Relaxed crystal structures

Ta7SnO (I-4m2), relaxed in r2SCAN:
{"group": "I-4m2", "cell": {"a": 6.554, "c": 7.103}, "sites": [["Sn", "2a", 0, 0, 0], ["Ta", "2b", 0, 0, 0.5], ["Ta", "4f", 0, 0.5, 0.9633], ["Ta", "8h", 0.2443, 0.7443, 0.25], ["O", "2c", 0, 0.5, 0.25]]}

Ti3Ir2SnO (Fd-3m), relaxed in r2SCAN:
{"group": "Fd-3m", "origin": 2, "cell": {"a": 11.787}, "sites": [["Ti", "48f", 0.3074, 0.125, 0.125], ["Ir", "32e", 0.2775, 0.2775, 0.2775], ["Sn", "16d", 0.5, 0.5, 0.5], ["O", "16c", 0, 0, 0]]}

Ti3Os2SnO (Fd-3m), relaxed in r2SCAN:
{"group": "Fd-3m", "origin": 2, "cell": {"a": 11.767}, "sites": [["Ti", "48f", 0.3122, 0.125, 0.125], ["Os", "32e", 0.2815, 0.2815, 0.2815], ["Sn", "16d", 0.5, 0.5, 0.5], ["O", "16c", 0, 0, 0]]}

Nb3Ir2SnO (Fd-3m), relaxed in r2SCAN:
{"group": "Fd-3m", "origin": 2, "cell": {"a": 12.007}, "sites": [["Nb", "48f", 0.3221, 0.125, 0.125], ["Ir", "32e", 0.2778, 0.2778, 0.2778], ["Sn", "16d", 0.5, 0.5, 0.5], ["O", "16c", 0, 0, 0]]}

Ti13Ir8Sn3O3 (R-3m), relaxed in r2SCAN:
{"group": "R-3m", "cell": {"a": 8.251, "c": 20.716}, "sites": [["Ti", "18h", 0.1236, 0.8764, 0.1851], ["Ti", "18h", 0.8727, 0.1273, 0.0662], ["Ti", "3b", 0, 0, 0.5], ["Ir", "6c", 0, 0, 0.2756], ["Ir", "18h", 0.8748, 0.1252, 0.4113], ["Sn", "9e", 0.5, 0, 0], ["O", "9d", 0.5, 0, 0.5]]}

Ti13Ir8Sn3O4 (R-3m), relaxed in r2SCAN:
{"group": "R-3m", "cell": {"a": 8.242, "c": 20.625}, "sites": [["Ti", "18h", 0.1238, 0.8762, 0.186], ["Ti", "18h", 0.8787, 0.1213, 0.0653], ["Ti", "3b", 0, 0, 0.5], ["Ir", "6c", 0, 0, 0.2758], ["Ir", "18h", 0.877, 0.123, 0.4115], ["Sn", "9e", 0.5, 0, 0], ["O", "9d", 0.5, 0, 0.5], ["O", "3a", 0, 0, 0]]}

Hf7SnO (P3m1), relaxed in r2SCAN:
{"group": "P3m1", "cell": {"a": 6.36, "c": 5.074}, "sites": [["Hf", "3d", 0.8317, 0.1683, 0.252], ["Hf", "3d", 0.1676, 0.8324, 0.7325], ["Sn", "1b", "1/3", "2/3", 0.2354], ["Hf", "1c", "2/3", "1/3", 0.7429], ["O", "1a", 0, 0, -0.0043]]}

Ti8SnO (C2221), relaxed in r2SCAN:
{"group": "C222_1", "cell": {"a": 9.497, "b": 14.68, "c": 4.671}, "sites": [["Sn", "4b", 0, 0.7829, 0.25], ["Ti", "4b", 0, 0.0829, 0.25], ["Ti", "4b", 0, 0.4458, 0.25], ["Ti", "8c", 0.3472, 0.1107, 0.2662], ["Ti", "8c", 0.312, 0.4361, 0.2508], ["Ti", "8c", 0.3332, 0.761, 0.2501], ["O", "4a", 0.3367, 0, 0]]}

Ti7WSnO (C2221), relaxed in r2SCAN:
{"group": "C222_1", "cell": {"a": 9.364, "b": 14.402, "c": 4.701}, "sites": [["Sn", "4b", 0, 0.7803, 0.25], ["W", "4b", 0, 0.0853, 0.25], ["Ti", "4b", 0, 0.444, 0.25], ["Ti", "8c", 0.3419, 0.1104, 0.2723], ["Ti", "8c", 0.3244, 0.4363, 0.257], ["Ti", "8c", 0.34, 0.7539, 0.249], ["O", "4a", 0.335, 0, 0]]}

Ti8SnO (C2221), relaxed in PBEsol:
{"group": "C222_1", "cell": {"a": 9.233, "b": 14.67, "c": 4.643}, "sites": [["Sn", "4b", 0, 0.7843, 0.25], ["Ti", "4b", 0, 0.0856, 0.25], ["Ti", "4b", 0, 0.4472, 0.25], ["Ti", "8c", 0.3461, 0.1132, 0.2584], ["Ti", "8c", 0.314, 0.4395, 0.2432], ["Ti", "8c", 0.3323, 0.766, 0.2482], ["O", "4a", 0.3355, 0, 0]]}

Ti5Nb3SnO (C2221), relaxed in PBEsol:
{"group": "C222_1", "cell": {"a": 9.362, "b": 14.398, "c": 4.731}, "sites": [["Sn", "4b", 0, 0.7822, 0.25], ["Nb", "4b", 0, 0.0855, 0.25], ["Ti", "4b", 0, 0.443, 0.25], ["Ti", "8c", 0.3445, 0.1108, 0.2657], ["Ti", "8c", 0.3166, 0.436, 0.2552], ["Nb", "8c", 0.3331, 0.7573, 0.2491], ["O", "4a", 0.3378, 0, 0]]}

Ti6AlSnO (Pmn21), relaxed in r2SCAN:
{"group": "Pmn2_1", "cell": {"a": 5.827, "b": 4.751, "c": 10.122}, "sites": [["Sn", "2a", 0, -0.0033, 0.3333], ["Ti", "2a", 0, 0.99, 0.8309], ["Ti", "4b", 0.253, 0.9854, 0.0837], ["Al", "2a", 0, 0.5026, 0.6675], ["Ti", "2a", 0, 0.5045, 0.1674], ["Ti", "4b", 0.2491, 0.5104, 0.9189], ["O", "2a", 0, 0.2464, 0.0002]]}

Ti6IrSnO (Pmn21), relaxed in PBEsol:
{"group": "Pmn2_1", "cell": {"a": 5.916, "b": 4.707, "c": 9.565}, "sites": [["Sn", "2a", 0, 0.0271, 0.3333], ["Ti", "2a", 0, 0.9447, 0.8386], ["Ti", "4b", 0.2593, 0.9917, 0.0904], ["Ir", "2a", 0, 0.4781, 0.643], ["Ti", "2a", 0, 0.5249, 0.1494], ["Ti", "4b", 0.2493, 0.4751, 0.8982], ["O", "2a", 0, 0.2329, -0.0062]]}

Ti6TaSnO (Pmn21), relaxed in r2SCAN:
{"group": "Pmn2_1", "cell": {"a": 5.871, "b": 4.764, "c": 10.278}, "sites": [["Sn", "2a", 0, -0.0039, 0.3333], ["Ti", "2a", 0, 0.9952, 0.8317], ["Ti", "4b", 0.2518, 0.987, 0.0827], ["Ta", "2a", 0, 0.5021, 0.6684], ["Ti", "2a", 0, 0.4994, 0.1684], ["Ti", "4b", 0.2486, 0.5067, 0.9212], ["O", "2a", 0, 0.242, 0.0013]]}

Ti5TaAlSnO (Pmn21), relaxed in PBEsol:
{"group": "Pmn2_1", "cell": {"a": 5.945, "b": 4.733, "c": 9.829}, "sites": [["Sn", "2a", 0, 1.0209, 0.3333], ["Ti", "2a", 0, 0.9545, 0.8329], ["Ti", "4b", 0.2513, 1.006, 0.0866], ["Al", "2a", 0, 0.4858, 0.6499], ["Ta", "2a", 0, 0.533, 0.1427], ["Ti", "4b", 0.2475, 0.4864, 0.8936], ["O", "2a", 0, 0.2367, 0.984]]}

Ti5WAlSnO (Pmn21), relaxed in PBEsol:
{"group": "Pmn2_1", "cell": {"a": 6, "b": 4.68, "c": 9.655}, "sites": [["Sn", "2a", 0, 0.0264, 0.3333], ["Ti", "2a", 0, 0.9487, 0.8305], ["Ti", "4b", 0.2475, 0.0039, 0.0874], ["Al", "2a", 0, 0.4868, 0.639], ["W", "2a", 0, 0.5396, 0.1333], ["Ti", "4b", 0.2446, 0.4779, 0.8795], ["O", "2a", 0, 0.2375, 0.9793]]}

Ti5TaAlSnO (Pmn21), relaxed in r2SCAN:
{"group": "Pmn2_1", "cell": {"a": 5.967, "b": 4.777, "c": 9.926}, "sites": [["Sn", "2a", 0, 0.0169, 0.3333], ["Ti", "2a", 0, 0.9559, 0.8329], ["Ti", "4b", 0.2515, -0.003, 0.0867], ["Al", "2a", 0, 0.4922, 0.6525], ["Ta", "2a", 0, 0.5256, 0.1463], ["Ti", "4b", 0.2477, 0.4891, 0.897], ["O", "2a", 0, 0.2344, 0.9856]]}
